Relaxed structures from a DFT study of one Fe atom on free-standing monolayer 1H-MoS2 with two S vacancies, one in each face and as close as they can be

They can include metastable forms and reference structures, such as a clean host or a free molecule. Learned potentials proposed many of the starting structures, and made any amorphous part.

A slab (FeMo27S52), relaxed in r2SCAN+rVV10:
80
Lattice="14.2758 8.2421 0 -14.2758 8.2421 0 0 0 17" pbc="T T F"
S -1.564 2.685 6.841
S 1.562 2.685 6.841
S -4.755 2.763 6.848
S 4.752 2.763 6.848
S -11.118 8.229 6.791
S 11.116 8.229 6.791
S -7.922 8.257 6.841
S 7.919 8.257 6.841
S -9.527 5.514 6.856
S -6.337 5.513 6.851
S -3.16 5.484 6.861
S -0.001 5.479 6.867
S 3.157 5.484 6.861
S 6.335 5.513 6.851
S 9.525 5.514 6.856
S -4.738 8.261 6.859
S -1.578 8.259 6.868
S 1.576 8.259 6.868
S 4.735 8.261 6.859
S -6.335 11.008 6.852
S -3.142 11.04 6.867
S -0.001 11.042 6.876
S 3.139 11.04 6.867
S 6.332 11.008 6.852
S -1.519 13.876 6.884
S 1.516 13.876 6.884
Mo -3.162 3.64 8.412
Mo -0.001 3.616 8.403
Mo 3.159 3.64 8.412
Mo -6.347 3.678 8.404
Mo 6.344 3.678 8.404
Mo -7.929 6.429 8.403
Mo -4.746 6.418 8.411
Mo -1.582 6.409 8.418
Mo 1.579 6.409 8.418
Mo 4.744 6.418 8.411
Mo 7.927 6.429 8.403
Mo -11.115 6.453 8.41
Mo 11.113 6.453 8.41
Mo -12.681 9.083 8.366
Mo 12.678 9.084 8.366
Mo -9.518 9.167 8.388
Mo -6.338 9.173 8.405
Mo -3.158 9.19 8.418
Mo -0.001 9.189 8.424
Mo 3.156 9.19 8.418
Mo 6.336 9.173 8.405
Mo 9.516 9.167 8.388
Mo -4.751 11.931 8.412
Mo 4.748 11.931 8.412
Mo -1.564 11.979 8.43
Mo 1.561 11.979 8.43
Mo -0.001 14.871 8.463
S -1.546 2.643 9.972
S 1.544 2.643 9.972
S -4.764 2.749 9.951
S 4.761 2.749 9.951
S -9.52 5.521 9.962
S -6.343 5.51 9.96
S -3.165 5.48 9.967
S -0.001 5.467 9.962
S 3.163 5.48 9.967
S 6.341 5.51 9.96
S 9.518 5.521 9.962
S -11.128 8.265 9.955
S -7.933 8.261 9.954
S -4.749 8.26 9.963
S -1.584 8.255 9.973
S 1.581 8.255 9.973
S 4.747 8.26 9.963
S 7.93 8.261 9.954
S 11.126 8.266 9.955
S -6.341 11.006 9.96
S -3.156 11.036 9.972
S -0.001 11.036 9.979
S 3.154 11.036 9.972
S 6.339 11.006 9.96
S -1.544 13.863 9.988
S 1.541 13.863 9.988
Fe -0.001 0.458 10.209

A slab (FeMo27S52), relaxed in r2SCAN+rVV10:
80
Lattice="14.2758 8.2421 0 -14.2758 8.2421 0 0 0 17" pbc="T T F"
S -4.751 2.746 6.847
S -1.549 2.753 6.791
S -3.172 5.508 6.841
S 11.187 8.264 6.841
S 0.002 10.997 6.847
S 3.184 10.984 6.841
S -1.525 13.799 6.841
S 1.609 13.767 6.791
S 1.518 2.63 6.884
S 4.731 2.732 6.876
S -9.52 5.504 6.855
S -6.348 5.506 6.852
S 0.007 5.489 6.855
S 3.163 5.453 6.867
S 6.353 5.489 6.868
S 9.549 5.514 6.867
S -11.24 8.243 6.884
S 1.594 8.234 6.852
S 4.772 8.225 6.859
S 7.966 8.247 6.861
S -7.973 8.256 6.867
S -4.767 8.263 6.859
S -1.587 8.252 6.85
S -6.346 11 6.868
S -3.152 11.018 6.861
S 6.352 10.984 6.85
Mo -1.508 0.973 8.366
Mo -0.013 3.644 8.41
Mo 3.139 3.617 8.43
Mo -6.339 3.668 8.404
Mo -3.162 3.67 8.388
Mo 6.337 3.659 8.424
Mo -7.939 6.417 8.411
Mo -4.757 6.421 8.404
Mo -1.586 6.415 8.403
Mo 1.587 6.401 8.411
Mo 4.757 6.393 8.418
Mo 7.954 6.418 8.418
Mo 11.163 6.446 8.403
Mo -9.575 9.153 8.43
Mo -6.362 9.166 8.418
Mo -3.167 9.177 8.411
Mo 0.006 9.161 8.404
Mo 3.182 9.155 8.404
Mo 6.364 9.154 8.411
Mo 9.562 9.17 8.412
Mo -4.742 11.922 8.418
Mo -1.554 11.938 8.412
Mo 1.597 11.912 8.388
Mo 4.762 11.905 8.403
Mo 0.088 14.692 8.366
Mo 3.149 14.651 8.41
Mo 1.415 0.818 8.463
S -1.576 2.727 9.955
S 1.517 2.658 9.989
S 4.737 2.736 9.979
S -4.744 2.761 9.951
S -6.343 5.502 9.96
S -3.17 5.496 9.954
S -0.004 5.491 9.962
S 3.16 5.468 9.971
S 6.354 5.496 9.973
S 9.56 5.52 9.962
S -11.216 8.228 9.988
S -7.961 8.245 9.971
S -1.582 8.248 9.96
S 1.593 8.241 9.96
S 4.767 8.236 9.963
S -4.761 8.254 9.963
S 7.966 8.253 9.967
S 11.233 8.27 9.972
S -6.339 10.998 9.973
S -3.146 11.015 9.967
S 0.019 10.996 9.951
S 3.174 10.992 9.954
S 6.352 10.991 9.96
S 4.753 13.736 9.962
S -1.498 13.836 9.972
S 1.573 13.757 9.955
Fe 13.897 8.024 10.209
